Relaxed surfaces of CdSe (P42/mnm)

Miller indices refer to the conventional cell with roughly a = 7.5 Å, c = 4.3 Å. A slab's termination, or an adsorbate's site, needn't be the most stable one. Unless it was free, the lattice is the bulk crystal's, which may come from another functional.

A (100) slab (8 Cd and 8 Se atoms), relaxed in r2SCAN:
16
Lattice="4.3734 0 0 0 7.4479 0 0 0 26.6428" pbc="T T F"
Se 2.187 5.911 7.103
Cd 2.187 0.875 7.903
Se 0 2.283 8.223
Cd 0 5.082 8.282
Cd 0 2.434 10.912
Se 0 5.103 10.99
Se 2.187 1.35 11.909
Cd 2.187 6.099 12.049
Cd 2.187 1.349 14.594
Se 2.187 6.098 14.734
Se 0 2.345 15.653
Cd 0 5.014 15.731
Cd 0 2.366 18.361
Se 0 5.165 18.42
Cd 2.187 6.573 18.74
Se 2.187 1.537 19.54

A (301) slab (20 Cd and 20 Se atoms), relaxed in r2SCAN:
40
Lattice="7.4479 0 0 0 15.0866 0 0 0 23.2483" pbc="T T F"
Se 2.336 1.51 7.189
Se 5.238 6.286 7.165
Se 1.388 9.053 7.189
Se 5.934 13.83 7.165
Cd 2.813 7.004 7.671
Cd 0.911 14.548 7.671
Cd 4.714 0.852 7.958
Cd 6.458 8.396 7.958
Cd 1.322 2.696 9.298
Cd 2.402 10.24 9.298
Se 6.042 2.64 9.354
Se 5.13 10.184 9.354
Cd 4.982 5.061 9.528
Se 2.26 5.161 9.546
Cd 6.19 12.604 9.528
Se 1.464 12.705 9.546
Cd 1.207 6.496 11.548
Cd 2.517 14.04 11.548
Se 5.956 6.459 11.57
Se 5.216 14.003 11.57
Se 1.492 1.4 11.678
Cd 6.241 1.363 11.7
Se 2.232 8.944 11.678
Cd 4.931 8.907 11.7
Se 5.188 2.698 13.702
Cd 2.466 2.799 13.72
Se 5.984 10.242 13.702
Cd 1.258 10.342 13.72
Se 1.406 5.219 13.894
Cd 6.126 5.163 13.95
Cd 5.046 12.707 13.95
Se 2.318 12.762 13.894
Cd 2.734 7.007 15.291
Cd 0.99 14.551 15.291
Cd 4.635 0.855 15.577
Cd 6.537 8.399 15.577
Se 2.21 1.573 16.083
Se 5.112 6.35 16.06
Se 1.514 9.116 16.083
Se 6.06 13.893 16.06

A (201) slab (16 Cd and 16 Se atoms), relaxed in r2SCAN:
32
Lattice="7.4479 0 0 0 11.4881 0 0 0 24.9795" pbc="T T F"
Se 5.216 9.813 7.087
Se 1.36 1.008 7.723
Cd 2.829 10.431 7.809
Cd 6.418 0.226 8.313
Se 5.977 5.703 8.397
Cd 0.92 6.225 9.116
Cd 5.166 8.063 9.116
Se 2.43 8.269 9.384
Cd 2.359 1.79 10.02
Se 5.085 1.758 9.977
Cd 6.089 4.143 10.546
Se 1.378 4.143 10.724
Se 6.095 9.222 11.354
Cd 1.347 9.208 11.619
Se 2.318 0.1 12.14
Cd 5.007 0.062 12.057
Se 5.13 5.061 12.839
Cd 2.441 5.099 12.923
Cd 6.101 7.441 13.361
Se 1.353 7.427 13.626
Se 6.07 1.018 14.255
Cd 1.359 1.018 14.433
Se 2.363 3.403 15.002
Cd 5.089 3.371 14.959
Se 5.018 8.38 15.595
Cd 2.282 8.586 15.864
Cd 6.528 10.424 15.863
Se 1.471 10.945 16.582
Cd 1.03 4.935 16.666
Cd 4.618 6.218 17.171
Se 6.088 4.153 17.256
Se 2.232 6.835 17.892
